Relaxed structures from a DFT study of vanadium (V, which isn't a vacancy) on Si's site in SiC (P63mc)

They can include metastable forms and reference structures, such as a clean host or a free molecule. Learned potentials proposed many of the starting structures, and made any amorphous part.

A periodic cell (C48Si47V, charge +1), relaxed in r2SCAN:
96
Lattice="0 0 10.0772 9.2335 5.3309 0 0 10.6619 0" pbc="T T T"
Si 1.537 2.692 0.01
Si 4.612 2.663 0.004
Si 0.001 5.339 0.003
Si 3.08 5.332 0.005
Si 6.133 5.317 0.01
Si 1.565 7.984 0.01
Si 4.623 7.993 0.002
Si 7.696 8.026 0.009
Si 3.101 10.648 0.01
Si 6.158 10.662 0.005
Si 7.671 13.315 0.01
C -0.001 0 1.887
C 1.542 2.669 1.89
C 4.616 2.665 1.89
C 0 5.332 1.889
C 3.078 5.331 1.89
C 6.15 5.332 1.89
C 1.541 7.992 1.89
C 4.618 7.996 1.889
C 7.692 8.001 1.889
C 3.082 10.662 1.889
C 6.155 10.663 1.89
C 7.692 13.323 1.89
Si 3.079 1.778 2.522
Si 1.538 4.448 2.524
Si 4.61 4.44 2.525
Si 7.671 4.43 2.517
Si 3.082 7.104 2.524
Si 6.152 7.109 2.522
Si 9.232 7.132 2.516
Si 1.558 9.76 2.516
Si 4.621 9.771 2.524
Si 7.692 9.78 2.525
Si 6.149 12.435 2.525
Si 9.232 12.436 2.522
C 0 1.778 4.409
C 3.078 1.777 4.414
C 1.539 4.444 4.416
C 4.615 4.442 4.416
C 7.693 4.442 4.409
C -0.001 7.107 4.413
C 3.079 7.108 4.416
C 6.155 7.109 4.413
C 1.539 9.773 4.408
C 4.617 9.773 4.416
C 7.694 9.775 4.416
C 6.154 12.439 4.417
Si 0 0 5.025
Si 1.542 2.668 5.034
Si 4.617 2.666 5.04
Si 0.001 5.331 5.04
Si 3.078 5.331 5.04
Si 6.153 5.333 5.034
Si 1.539 7.993 5.033
Si 4.617 7.997 5.04
Si 7.693 7.999 5.033
Si 3.08 10.663 5.033
Si 6.156 10.662 5.04
Si 7.694 13.324 5.034
C -0.001 0 6.924
C 1.538 2.667 6.926
C 4.615 2.665 6.927
C 0.001 5.333 6.927
C 3.078 5.331 6.928
C 6.154 5.329 6.926
C 1.542 7.997 6.925
C 4.618 7.996 6.927
C 7.697 7.999 6.925
C 3.079 10.66 6.925
C 6.155 10.663 6.928
C 7.692 13.327 6.926
Si 1.546 0.892 7.532
Si 7.689 6.224 7.532
Si 0.001 8.878 7.532
Si 0.002 3.559 7.555
Si 3.08 3.555 7.556
Si 6.153 3.552 7.555
Si 1.542 6.218 7.556
Si 4.615 6.22 7.556
Si 3.082 8.883 7.555
Si 6.156 8.887 7.555
Si 7.695 11.549 7.556
Si 4.619 11.551 7.556
C 1.575 0.909 9.44
C 7.655 6.245 9.439
C 0.003 8.839 9.439
C 0.002 3.562 9.45
C 3.079 3.554 9.453
C 6.152 3.552 9.45
C 1.544 6.22 9.451
C 4.614 6.219 9.452
C 3.086 8.882 9.45
C 6.158 8.89 9.451
C 7.693 11.548 9.452
C 4.618 11.551 9.453
V 9.23 5.33 10.038

A periodic cell (C48Si47V, charge -1, atomic moments summing to 1.8 μB), relaxed in r2SCAN:
96
Lattice="0 0 10.0772 9.2335 5.3309 0 0 10.6619 0" pbc="T T T"
Si 3.08 5.332 0.001
Si 6.158 10.663 0.001
C 1.539 2.669 1.889
C 4.616 2.666 1.886
C 0 5.331 1.887
C 3.078 5.331 1.89
C 6.152 5.33 1.89
C 1.542 7.995 1.89
C 4.617 7.996 1.886
C 7.694 8 1.89
C 3.081 10.66 1.889
C 6.155 10.662 1.89
C 7.691 13.325 1.89
C 0 0 1.985
Si 3.074 1.775 2.515
Si 1.537 4.442 2.517
Si 4.615 4.442 2.517
Si 7.702 4.447 2.526
Si 3.076 7.108 2.517
Si 6.157 7.106 2.515
Si 9.232 7.098 2.527
Si 1.529 9.778 2.527
Si 4.616 9.773 2.517
Si 7.693 9.773 2.517
Si 6.154 12.439 2.517
Si 9.232 12.441 2.515
C 3.075 1.776 4.412
C 1.537 4.448 4.411
C 4.611 4.439 4.411
C 7.686 4.438 4.432
C 3.082 7.105 4.411
C 6.156 7.107 4.413
C 9.232 7.118 4.433
C 1.546 9.768 4.433
C 4.62 9.77 4.411
C 7.694 9.779 4.411
C 6.15 12.437 4.41
C 9.232 12.44 4.413
Si 1.538 2.672 5.038
Si 4.614 2.664 5.038
Si 0 5.334 5.039
Si 3.078 5.331 5.037
Si 6.151 5.327 5.038
Si 1.544 7.994 5.039
Si 4.619 7.995 5.039
Si 7.695 8.003 5.039
Si 3.083 10.658 5.038
Si 6.155 10.662 5.037
Si 7.688 13.325 5.038
Si 0 0 5.054
C 1.542 2.678 6.917
C 4.616 2.665 6.926
C 0 5.332 6.927
C 3.078 5.331 6.922
C 6.143 5.328 6.917
C 1.548 7.987 6.917
C 4.618 7.996 6.927
C 7.691 8.01 6.917
C 3.09 10.659 6.917
C 6.156 10.662 6.922
C 7.686 13.318 6.917
C -0.001 0 6.96
Si 1.566 0.904 7.561
Si 0.001 3.553 7.558
Si 3.08 3.557 7.562
Si 6.158 3.555 7.558
Si 1.543 6.216 7.563
Si 4.614 6.22 7.562
Si 7.669 6.235 7.56
Si 0.001 8.855 7.56
Si 3.077 8.886 7.558
Si 6.155 8.889 7.563
Si 7.693 11.547 7.562
Si 4.621 11.55 7.562
C 1.672 0.965 9.402
C 7.562 6.298 9.402
C 0.001 8.732 9.402
C 0.002 3.551 9.453
C 3.096 3.574 9.454
C 6.161 3.557 9.453
C 1.55 6.196 9.455
C 4.594 6.225 9.455
C 3.076 8.888 9.453
C 6.141 8.907 9.455
C 7.689 11.527 9.455
C 4.643 11.556 9.454
V 0.001 0 10
Si 1.559 2.673 10.072
Si 4.622 2.668 10.072
Si 0.001 5.325 10.073
Si 6.141 5.344 10.072
Si 1.537 7.976 10.072
Si 4.612 8 10.073
Si 7.676 8.005 10.072
Si 3.094 10.676 10.072
Si 7.699 13.308 10.072

A periodic cell (C48Si47V, charge -3), relaxed in r2SCAN:
96
Lattice="0 0 10.0772 9.2335 5.3309 0 0 10.6619 0" pbc="T T T"
Si 1.547 2.686 0.005
Si 3.106 10.661 0.001
C 1.541 2.675 1.897
C 4.614 2.663 1.882
C 0 5.332 1.884
C 3.079 5.334 1.89
C 6.149 5.327 1.883
C 1.542 7.99 1.886
C 4.619 7.996 1.883
C 7.692 8.001 1.886
C 0.013 10.667 1.882
C 3.086 10.658 1.895
C 6.159 10.66 1.889
C 7.688 13.322 1.884
Si 3.073 1.774 2.52
Si 1.539 4.446 2.522
Si 4.616 4.44 2.514
Si 3.076 7.111 2.514
Si 6.16 7.104 2.511
Si 9.225 7.079 2.49
Si 1.509 9.778 2.494
Si 4.621 9.77 2.521
Si 7.696 9.769 2.515
Si 6.154 12.44 2.514
Si 9.232 12.445 2.512
Si 7.729 15.122 2.486
C 0.001 1.786 4.417
C 3.075 1.776 4.415
C 4.612 4.438 4.408
C 7.697 4.445 4.406
C 1.539 4.452 4.412
C 0 7.112 4.408
C 3.084 7.109 4.41
C 6.159 7.106 4.407
C 1.547 9.772 4.417
C 4.625 9.769 4.411
C 7.698 9.779 4.41
C 6.15 12.438 4.409
Si 1.531 2.674 5.038
Si 4.613 2.663 5.045
Si 0.001 5.338 5.046
Si 3.08 5.335 5.043
Si 6.158 5.328 5.031
Si 1.543 8 5.04
Si 4.624 7.994 5.046
Si 7.699 7.998 5.039
Si 3.082 10.651 5.037
Si 6.161 10.661 5.043
Si 7.694 13.332 5.032
Si 0.008 0.005 5.058
C 1.532 2.682 6.911
C 4.613 2.663 6.931
C 3.076 5.327 6.922
C 6.144 5.324 6.907
C 1.539 7.983 6.919
C 4.61 7.994 6.927
C 7.682 8.002 6.918
C 3.09 10.648 6.91
C 6.152 10.662 6.921
C 9.229 10.656 6.928
C 7.682 13.32 6.909
C 0.006 10.664 6.958
Si 3.073 3.552 7.56
Si 6.165 3.558 7.555
Si 1.539 6.213 7.554
Si 4.613 6.216 7.55
Si 7.673 6.221 7.571
Si 3.066 8.887 7.556
Si 6.15 8.887 7.554
Si 9.229 8.871 7.556
Si 4.615 11.546 7.559
Si 7.691 11.547 7.551
Si 1.57 11.567 7.563
Si 9.225 14.195 7.574
C 6.154 3.552 9.45
C 1.541 6.191 9.447
C 4.582 6.222 9.446
C 7.537 6.286 9.395
C 6.133 8.902 9.448
C 7.681 11.518 9.447
C 1.745 11.665 9.381
C 9.214 14.051 9.401
C 3.091 3.579 9.454
C 3.07 8.881 9.451
C 9.225 8.879 9.451
C 4.648 11.55 9.452
V 0.09 0.066 9.795
Si 4.616 2.665 10.064
Si 3.07 5.338 10.073
Si 6.137 5.344 10.061
Si 1.518 7.984 10.072
Si 4.607 7.993 10.064
Si 7.676 7.982 10.073
Si 6.159 10.653 10.072
Si 9.226 10.654 10.064
Si 7.7 13.304 10.063

A periodic cell (C48Si47V, charge -3, atomic moments summing to 2.4 μB), relaxed in r2SCAN:
96
Lattice="0 0 10.0772 9.2335 5.3309 0 0 10.6619 0" pbc="T T T"
Si 3.086 5.338 0.001
Si 6.166 10.666 0.001
C 1.543 2.674 1.892
C 4.616 2.665 1.885
C 0.002 5.333 1.886
C 3.079 5.333 1.89
C 6.152 5.331 1.889
C 1.544 7.997 1.889
C 4.62 7.997 1.886
C 7.698 7.999 1.889
C 3.088 10.661 1.891
C 6.158 10.662 1.891
C 7.693 13.323 1.889
C 0.014 0.007 2.007
Si 0.005 1.759 2.528
Si 3.07 1.773 2.517
Si 1.538 4.442 2.514
Si 4.616 4.444 2.516
Si 7.714 4.453 2.496
Si 3.078 7.108 2.516
Si 6.157 7.102 2.516
Si 1.526 9.786 2.529
Si 4.615 9.773 2.514
Si 7.694 9.773 2.516
Si 6.157 12.438 2.516
Si 9.229 12.443 2.516
C 3.065 1.771 4.413
C 1.53 4.446 4.409
C 4.602 4.434 4.409
C 7.676 4.432 4.422
C 3.077 7.101 4.41
C 6.151 7.103 4.413
C 9.225 7.116 4.435
C 1.541 9.763 4.436
C 4.615 9.764 4.409
C 7.687 9.777 4.41
C 6.141 12.431 4.409
C 9.226 12.438 4.413
Si 1.529 2.67 5.043
Si 4.606 2.66 5.042
Si 3.071 5.327 5.039
Si 6.148 5.32 5.038
Si 1.541 7.992 5.043
Si 4.615 7.991 5.043
Si 7.692 8 5.043
Si 3.077 10.652 5.043
Si 6.149 10.659 5.04
Si 9.228 10.664 5.043
Si 7.68 13.326 5.038
Si 9.224 5.326 5.054
C 1.535 2.676 6.918
C 4.609 2.662 6.926
C 3.072 5.329 6.923
C 6.137 5.324 6.914
C 1.545 7.985 6.917
C 4.614 7.992 6.929
C 7.688 8.008 6.917
C 3.085 10.654 6.918
C 6.151 10.659 6.924
C 9.229 10.663 6.929
C 7.679 13.315 6.915
C 9.226 5.327 6.961
Si 1.565 0.904 7.566
Si 3.076 3.556 7.561
Si 6.154 3.553 7.553
Si 1.54 6.218 7.562
Si 4.613 6.218 7.567
Si 7.663 6.234 7.561
Si 3.075 8.884 7.557
Si 6.155 8.886 7.563
Si 9.231 8.883 7.556
Si 4.618 11.548 7.561
Si 7.691 11.548 7.567
Si 9.23 14.182 7.562
C 1.708 0.987 9.4
C 6.16 3.556 9.445
C 7.552 6.309 9.391
C 0.006 8.718 9.393
C 0.009 3.559 9.453
C 3.101 3.583 9.454
C 1.558 6.199 9.455
C 4.603 6.226 9.461
C 3.087 8.891 9.454
C 6.148 8.913 9.456
C 7.693 11.536 9.46
C 4.654 11.556 9.454
V 0.019 0.011 9.998
Si 1.564 2.676 10.075
Si 4.625 2.671 10.068
Si 0.004 5.332 10.072
Si 6.173 5.339 10.071
Si 1.539 7.983 10.068
Si 4.619 8 10.072
Si 7.683 8.003 10.068
Si 3.1 10.679 10.075
Si 7.71 13.338 10.072

A periodic cell (C48Si47V, charge -2, atomic moments summing to 2.2 μB), relaxed in r2SCAN:
96
Lattice="0 0 10.0772 9.2335 5.3309 0 0 10.6619 0" pbc="T T T"
Si 3.08 5.333 0.003
Si 6.157 10.663 0.003
C 1.542 2.674 1.892
C 4.616 2.666 1.885
C 0.003 5.332 1.888
C 3.079 5.332 1.892
C 6.151 5.333 1.89
C 1.544 7.996 1.891
C 4.619 7.999 1.888
C 7.697 8.001 1.89
C 3.086 10.66 1.892
C 6.158 10.663 1.892
C 7.694 13.322 1.891
C 0.014 0.007 2.006
Si 0.005 1.76 2.524
Si 3.071 1.774 2.513
Si 1.54 4.442 2.512
Si 4.618 4.446 2.513
Si 7.715 4.454 2.491
Si 3.08 7.107 2.513
Si 6.157 7.104 2.513
Si 1.526 9.786 2.527
Si 4.617 9.775 2.511
Si 7.694 9.776 2.514
Si 6.159 12.439 2.513
Si 9.23 12.443 2.513
C 3.071 1.773 4.412
C 1.536 4.447 4.41
C 4.608 4.436 4.408
C 7.681 4.435 4.422
C -0.001 7.109 4.413
C 3.083 7.103 4.41
C 6.155 7.107 4.412
C 9.229 7.119 4.435
C 1.546 9.765 4.436
C 4.619 9.769 4.41
C 7.693 9.78 4.41
C 6.146 12.435 4.409
Si 1.534 2.671 5.039
Si 4.61 2.662 5.037
Si -0.001 5.335 5.04
Si 3.077 5.329 5.036
Si 6.152 5.324 5.033
Si 1.546 7.993 5.04
Si 4.62 7.994 5.04
Si 7.695 8.004 5.039
Si 3.08 10.655 5.039
Si 6.154 10.663 5.036
Si 7.687 13.328 5.033
Si 9.229 5.329 5.052
C 1.541 2.679 6.917
C 4.615 2.664 6.923
C 0 5.334 6.928
C 3.079 5.331 6.922
C 6.143 5.326 6.911
C 1.551 7.986 6.916
C 4.619 7.995 6.928
C 7.691 8.012 6.915
C 3.091 10.657 6.917
C 6.156 10.664 6.922
C 7.684 13.319 6.912
C 9.232 5.33 6.962
Si 1.567 0.905 7.569
Si -0.001 3.553 7.562
Si 3.079 3.556 7.567
Si 6.157 3.554 7.557
Si 1.543 6.217 7.567
Si 4.617 6.218 7.572
Si 7.664 6.237 7.566
Si 0 8.85 7.567
Si 3.077 8.885 7.563
Si 6.156 8.889 7.567
Si 4.619 11.551 7.566
Si 7.693 11.551 7.572
C 1.692 0.978 9.4
C 6.151 3.551 9.446
C 7.541 6.309 9.392
C 0 8.708 9.393
C 3.091 3.576 9.457
C 1.55 6.192 9.457
C 4.595 6.219 9.463
C 3.078 8.884 9.456
C 6.138 8.909 9.457
C 9.232 8.886 9.455
C 7.683 11.532 9.462
C 4.642 11.551 9.457
V -0.001 -0.001 9.997
Si 1.554 2.67 10.075
Si 4.618 2.667 10.069
Si 6.168 5.334 10.073
Si 1.533 7.976 10.07
Si 4.612 7.995 10.074
Si 7.675 8.001 10.069
Si 3.091 10.674 10.075
Si 9.229 10.66 10.073
Si 7.703 13.336 10.075

A periodic cell (C48Si47V, atomic moments summing to 0.9 μB), relaxed in r2SCAN:
96
Lattice="0 0 10.0772 9.2335 5.3309 0 0 10.6619 0" pbc="T T T"
Si 1.55 2.69 0.001
Si 0.002 5.333 0.001
Si 3.087 5.335 0.003
Si 1.561 7.975 0.006
Si 7.684 8.025 0.001
Si 6.15 10.665 0.003
Si 7.678 13.306 0.007
C 1.536 2.666 1.888
C 4.615 2.664 1.887
C 0 5.333 1.889
C 3.078 5.33 1.889
C 6.151 5.33 1.886
C 1.544 7.991 1.894
C 4.619 7.995 1.887
C 7.696 7.999 1.889
C 3.08 10.661 1.885
C 6.154 10.662 1.889
C 7.69 13.322 1.894
C 9.23 15.968 1.945
Si 3.074 1.776 2.517
Si 1.537 4.444 2.519
Si 4.613 4.44 2.518
Si 7.679 4.435 2.532
Si 3.082 7.104 2.523
Si 6.156 7.106 2.517
Si 9.231 7.101 2.513
Si 1.55 9.766 2.53
Si 4.617 9.771 2.518
Si 7.693 9.775 2.52
Si 6.149 12.435 2.523
Si 9.232 12.438 2.524
C 3.076 1.775 4.411
C 1.537 4.445 4.412
C 4.611 4.439 4.411
C -0.001 7.11 4.418
C 3.08 7.106 4.417
C 6.156 7.106 4.411
C 9.232 7.106 4.413
C 1.544 9.767 4.427
C 4.621 9.77 4.411
C 7.695 9.777 4.413
C 6.152 12.438 4.416
C 7.687 15.098 4.428
Si 1.538 2.668 5.031
Si 4.614 2.664 5.038
Si 0 5.333 5.04
Si 3.077 5.33 5.038
Si 6.149 5.328 5.035
Si 1.543 7.992 5.043
Si 4.62 7.995 5.038
Si 7.695 7.999 5.03
Si -0.001 10.657 5.04
Si 3.085 10.659 5.034
Si 6.156 10.661 5.038
Si 7.691 13.323 5.044
C 0 0 6.943
C 1.54 2.675 6.915
C 4.616 2.667 6.926
C 0.001 5.334 6.928
C 3.079 5.333 6.924
C 6.148 5.329 6.918
C 1.542 7.995 6.931
C 4.618 7.998 6.926
C 7.694 8.007 6.916
C 3.086 10.66 6.917
C 6.156 10.665 6.924
C 7.693 13.325 6.931
Si 1.558 0.9 7.538
Si 7.677 6.232 7.538
Si 0.002 3.557 7.553
Si 3.08 3.558 7.555
Si 6.155 3.556 7.556
Si 1.543 6.217 7.56
Si 4.616 6.221 7.556
Si 0.002 8.872 7.561
Si 3.081 8.887 7.557
Si 6.156 8.89 7.555
Si 7.694 11.548 7.561
Si 4.619 11.553 7.556
C 1.606 0.951 9.409
C 0.002 3.561 9.45
C 3.09 3.569 9.449
C 7.626 6.287 9.411
C 0.004 8.776 9.443
C 6.147 8.904 9.449
C 6.158 3.559 9.452
C 1.551 6.205 9.454
C 4.614 6.226 9.451
C 3.082 8.89 9.452
C 7.688 11.534 9.455
C 4.62 11.557 9.452
V 9.229 15.981 10.027
Si 4.616 2.67 10.076
Si 6.152 5.338 10.075
Si 4.619 8.001 10.076
Si 3.081 10.669 10.075

A periodic cell (C48Si47V, charge +1), relaxed in r2SCAN:
96
Lattice="0 0 10.0772 9.2335 5.3309 0 0 10.6619 0" pbc="T T T"
C 1.558 2.676 1.877
C 4.614 2.663 1.886
C 0 5.337 1.885
C 3.076 5.329 1.886
C 6.15 5.327 1.887
C 1.541 7.998 1.885
C 4.613 7.995 1.886
C 7.665 8.014 1.88
C 0.001 10.63 1.879
C 3.084 10.658 1.884
C 6.157 10.664 1.885
C 7.692 13.325 1.886
Si 4.609 4.438 2.523
Si 7.671 4.43 2.53
Si 1.534 4.464 2.529
Si 3.078 7.107 2.523
Si 6.133 7.093 2.529
V 9.226 7.105 2.52
Si 1.562 9.762 2.528
Si 4.622 9.769 2.521
Si 7.696 9.799 2.529
Si 3.094 12.423 2.528
Si 6.155 12.438 2.523
Si 9.232 12.445 2.521
C 1.54 4.447 4.416
C 4.615 4.441 4.414
C -0.001 7.108 4.414
C 3.076 7.107 4.414
C 6.148 7.106 4.417
C 9.231 7.107 4.426
C 1.543 9.768 4.415
C 4.617 9.772 4.413
C 7.692 9.779 4.416
C 3.082 12.437 4.416
C 6.154 12.438 4.414
C 7.69 15.098 4.417
Si 1.564 2.68 5.038
Si 0 5.335 5.044
Si 3.083 5.334 5.043
Si 6.151 5.328 5.044
Si 1.539 7.991 5.043
Si 4.61 7.998 5.043
Si 7.667 8.012 5.038
Si 0 10.63 5.038
Si 3.083 10.659 5.043
Si 6.15 10.665 5.043
Si 4.622 13.329 5.043
Si 7.694 13.32 5.043
C 0 0.001 6.922
C 1.538 2.665 6.922
C 0.001 5.332 6.927
C 3.078 5.331 6.928
C 6.154 5.33 6.927
C 1.54 7.996 6.928
C 4.616 7.996 6.928
C 7.695 7.996 6.923
C 3.08 10.662 6.926
C 6.156 10.662 6.928
C 4.618 13.327 6.928
C 7.695 13.326 6.928
Si 0.001 3.557 7.55
Si 1.544 11.548 7.549
Si 3.082 3.555 7.553
Si 1.54 6.22 7.558
Si 4.616 6.22 7.558
Si 7.692 6.217 7.55
Si 0.001 8.882 7.553
Si 3.079 8.885 7.558
Si 6.153 8.886 7.553
Si 4.619 11.55 7.558
Si 7.696 11.55 7.558
Si 6.157 14.215 7.558
C 0.001 3.558 9.447
C 7.693 6.218 9.448
C 1.543 11.549 9.446
C 3.079 3.554 9.451
C 6.156 3.554 9.453
C 1.54 6.221 9.453
C 4.617 6.219 9.453
C 0.001 8.885 9.451
C 3.08 8.886 9.452
C 6.157 8.885 9.452
C 4.619 11.55 9.452
C 7.697 11.552 9.452
Si 0.001 0.003 10.048
Si 1.535 2.663 10.048
Si 7.697 7.996 10.049
Si 0.001 5.336 10.072
Si 3.076 5.333 10.073
Si 6.151 5.328 10.073
Si 1.542 7.997 10.073
Si 4.615 7.994 10.073
Si 3.082 10.66 10.072
Si 6.159 10.665 10.073
Si 4.617 13.325 10.073
Si 7.692 13.327 10.074

A periodic cell (C48Si47V, charge -1, atomic moments summing to 1.7 μB), relaxed in r2SCAN:
96
Lattice="0 0 10.0772 9.2335 5.3309 0 0 10.6619 0" pbc="T T T"
Si 1.555 2.675 -0.001
Si 4.622 2.671 0.001
Si 0 5.323 0.004
Si 3.086 5.332 0.001
Si 6.163 5.335 0.004
Si 1.537 7.988 0.001
Si 4.611 8.002 0.001
Si 7.678 8.005 -0.001
Si 0 10.643 -0.001
Si 3.071 10.666 0.004
Si 6.148 10.664 0.001
Si 7.697 13.319 0.001
C 1.643 2.726 1.846
C 7.584 8.058 1.845
C 9.232 15.867 1.846
C 0 5.327 1.89
C 3.094 5.346 1.887
C 6.158 5.332 1.891
C 1.546 7.973 1.887
C 4.594 8.002 1.887
C 3.074 10.664 1.889
C 6.139 10.679 1.887
C 4.638 13.333 1.887
C 7.689 13.304 1.888
Si 3.088 1.79 2.51
Si 1.556 4.445 2.51
Si 4.62 4.444 2.515
Si 3.077 7.108 2.517
Si 6.142 7.121 2.511
V 9.232 7.107 2.523
Si 1.532 9.754 2.511
Si 4.608 9.776 2.514
Si 7.675 9.777 2.51
Si 6.155 12.438 2.517
Si 9.232 12.431 2.515
Si 7.699 15.086 2.511
C 3.079 1.779 4.413
C 1.541 4.442 4.413
C 4.617 4.442 4.412
C -0.001 7.106 4.412
C 3.077 7.107 4.412
C 6.151 7.11 4.414
C 1.537 9.769 4.413
C 4.614 9.774 4.411
C 7.69 9.773 4.413
C 6.155 12.438 4.412
C 7.694 15.099 4.414
C 9.231 7.107 4.553
Si 4.616 2.665 5.033
Si -0.001 5.326 5.032
Si 3.077 5.33 5.033
Si 6.159 5.333 5.032
Si 1.539 7.996 5.034
Si 4.616 7.996 5.034
Si 3.074 10.663 5.032
Si 6.155 10.662 5.034
Si 7.694 13.326 5.034
Si -0.001 0.007 5.052
Si 1.532 2.661 5.052
Si 7.7 7.992 5.052
C 1.554 2.674 6.945
C 0 5.328 6.923
C 3.083 5.334 6.921
C 6.157 5.331 6.923
C 1.54 7.99 6.922
C 4.611 7.998 6.922
C 7.681 8.005 6.946
C 0.001 10.645 6.946
C 3.076 10.663 6.923
C 6.151 10.665 6.922
C 4.623 13.329 6.921
C 7.694 13.321 6.922
Si 1.538 0.89 7.562
Si 0.001 3.551 7.562
Si 3.089 3.56 7.558
Si 1.541 6.215 7.555
Si 4.62 6.223 7.555
Si 7.697 6.22 7.562
Si 0.001 8.874 7.558
Si 3.074 8.886 7.555
Si 6.146 8.89 7.558
Si 7.694 11.546 7.555
Si 4.615 11.553 7.555
Si 6.161 14.216 7.555
C 3.098 3.565 9.438
C 0.001 8.863 9.439
C 6.137 8.896 9.438
C 1.539 0.89 9.453
C 0.001 3.553 9.453
C 1.542 6.213 9.45
C 4.623 6.225 9.45
C 7.697 6.221 9.453
C 3.072 8.887 9.45
C 7.694 11.543 9.45
C 4.613 11.556 9.45
C 6.164 14.218 9.451

A periodic cell (C48Si47V, charge -3, atomic moments summing to 2.4 μB), relaxed in r2SCAN:
96
Lattice="0 0 10.0772 9.2335 5.3309 0 0 10.6619 0" pbc="T T T"
Si 0.005 0.01 0.024
Si 1.538 2.665 0.022
Si 4.625 2.676 0.002
Si 0.005 5.323 0.004
Si 3.092 5.332 0.002
Si 6.168 5.338 0.006
Si 1.54 7.996 0.003
Si 4.621 8.005 0.005
Si 7.706 7.995 0.024
Si 3.074 10.67 0.004
Si 6.156 10.663 0.003
Si 7.704 13.326 0.005
C 1.674 2.744 1.84
C 7.566 8.067 1.84
C 9.23 15.845 1.842
C 0 5.325 1.892
C 6.158 5.332 1.891
C 3.095 5.351 1.885
C 1.547 7.968 1.888
C 4.591 8.002 1.887
C 3.074 10.664 1.892
C 6.136 10.682 1.888
C 4.643 13.331 1.886
C 7.688 13.302 1.887
V 0.007 1.781 2.514
Si 3.084 1.799 2.509
Si 1.562 4.437 2.509
Si 4.619 4.444 2.51
Si 3.078 7.108 2.509
Si 6.157 7.125 2.51
Si 1.52 9.752 2.506
Si 4.609 9.773 2.514
Si 7.667 9.768 2.506
Si 6.156 12.438 2.509
Si 9.229 12.432 2.514
Si 7.711 15.097 2.51
C 3.072 1.776 4.411
C 1.535 4.438 4.411
C 4.61 4.439 4.41
C 3.073 7.106 4.407
C 6.144 7.107 4.413
C 1.53 9.768 4.411
C 4.609 9.771 4.411
C 7.685 9.768 4.412
C 6.151 12.435 4.407
C 9.227 12.433 4.411
C 7.687 15.094 4.413
C 9.224 7.101 4.573
Si 3.069 5.329 5.033
Si 6.159 5.333 5.032
Si 1.534 7.994 5.032
Si 4.612 7.993 5.032
Si 3.067 10.664 5.031
Si 6.151 10.659 5.032
Si 9.23 10.652 5.031
Si 4.611 13.321 5.033
Si 7.689 13.325 5.033
Si 1.517 2.652 5.051
Si 9.222 5.345 5.052
Si 7.702 7.978 5.052
C 1.553 2.673 6.947
C 4.62 2.667 6.92
C 3.081 5.333 6.92
C 6.152 5.329 6.92
C 1.537 7.989 6.92
C 4.607 7.998 6.923
C 7.675 8.008 6.948
C 0 10.639 6.948
C 3.074 10.661 6.919
C 6.148 10.663 6.92
C 9.231 10.659 6.919
C 7.691 13.318 6.923
Si 4.612 11.553 7.55
Si 1.537 0.887 7.564
Si 3.089 3.56 7.564
Si 6.158 3.557 7.557
Si 1.54 6.213 7.55
Si 4.621 6.22 7.557
Si 7.696 6.219 7.558
Si 0.001 8.873 7.565
Si 3.071 8.889 7.555
Si 6.146 8.891 7.565
Si 9.232 8.883 7.564
Si 7.695 11.542 7.555
C 0.009 3.564 9.448
C 3.101 3.567 9.436
C 1.549 6.218 9.447
C 7.697 6.22 9.444
C 0.008 8.872 9.438
C 6.149 8.898 9.439
C 1.552 11.553 9.449
C 4.62 11.56 9.447
C 4.629 6.23 9.451
C 3.078 8.891 9.451
C 7.701 11.547 9.451
C 6.171 14.221 9.451

A periodic cell (C48Si47V, charge -2, atomic moments summing to 2.1 μB), relaxed in r2SCAN:
96
Lattice="0 0 10.0772 9.2335 5.3309 0 0 10.6619 0" pbc="T T T"
Si 1.548 2.671 0.02
Si 4.625 2.672 0.004
Si 0.005 5.323 0.005
Si 3.088 5.334 0.004
Si 6.167 5.337 0.006
Si 9.231 5.333 0.015
Si 1.54 7.992 0.002
Si 4.62 8.006 0.003
Si 7.696 7.993 0.014
Si 3.074 10.67 0.006
Si 6.152 10.664 0.002
Si 7.704 13.325 0.003
C 7.568 8.054 1.839
C 9.22 15.855 1.84
C 1.657 2.734 1.853
C 0 5.322 1.892
C 6.155 5.33 1.893
C 3.093 5.351 1.886
C 1.544 7.973 1.887
C 4.589 8.006 1.886
C 3.07 10.666 1.892
C 6.138 10.677 1.888
C 4.642 13.33 1.886
C 7.69 13.298 1.887
Si 3.082 1.8 2.512
Si 1.56 4.434 2.512
Si 4.615 4.441 2.513
Si 3.075 7.109 2.51
Si 6.138 7.123 2.504
V 9.226 7.104 2.517
Si 1.521 9.756 2.51
Si 4.606 9.776 2.512
Si 7.67 9.766 2.51
Si 6.155 12.435 2.51
Si 9.23 12.428 2.512
Si 7.699 15.082 2.504
C 3.075 1.776 4.414
C 1.537 4.441 4.414
C 4.611 4.439 4.41
C 3.075 7.106 4.409
C 6.149 7.106 4.41
C 1.533 9.768 4.411
C 4.61 9.774 4.41
C 7.687 9.771 4.411
C 6.152 12.437 4.409
C 9.23 12.433 4.41
C 7.69 15.1 4.41
C 0.003 1.778 4.567
Si -0.001 0.011 5.05
Si 4.612 2.662 5.032
Si 3.073 5.328 5.032
Si 6.154 5.33 5.028
Si 1.536 7.995 5.03
Si 4.616 7.995 5.029
Si 7.704 7.99 5.049
Si 3.069 10.664 5.031
Si 6.154 10.659 5.03
Si 9.231 10.653 5.031
Si 7.693 13.327 5.03
Si 1.527 2.658 5.053
C 1.558 2.676 6.95
C 3.082 5.335 6.921
C 6.155 5.33 6.919
C 1.54 7.991 6.919
C 4.612 7.998 6.919
C 7.681 8.004 6.945
C 0 10.645 6.945
C 3.076 10.661 6.922
C 6.151 10.665 6.919
C 9.232 10.66 6.922
C 4.623 13.328 6.921
C 7.694 13.322 6.92
Si 1.539 0.892 7.567
Si 0.004 3.551 7.567
Si 3.091 3.561 7.564
Si 1.54 6.215 7.556
Si 4.621 6.223 7.557
Si 7.695 6.219 7.563
Si 0.002 8.875 7.56
Si 3.076 8.886 7.556
Si 6.149 8.891 7.56
Si 7.695 11.547 7.557
Si 4.614 11.553 7.556
Si 6.161 14.217 7.556
C 3.102 3.567 9.441
C 1.547 6.216 9.45
C 7.695 6.219 9.445
C 0.009 8.872 9.437
C 6.149 8.898 9.437
C 4.618 11.558 9.45
C 0.006 3.559 9.453
C 4.628 6.228 9.452
C 3.077 8.89 9.451
C 7.699 11.546 9.451
C 1.546 11.553 9.454
C 6.169 14.22 9.451
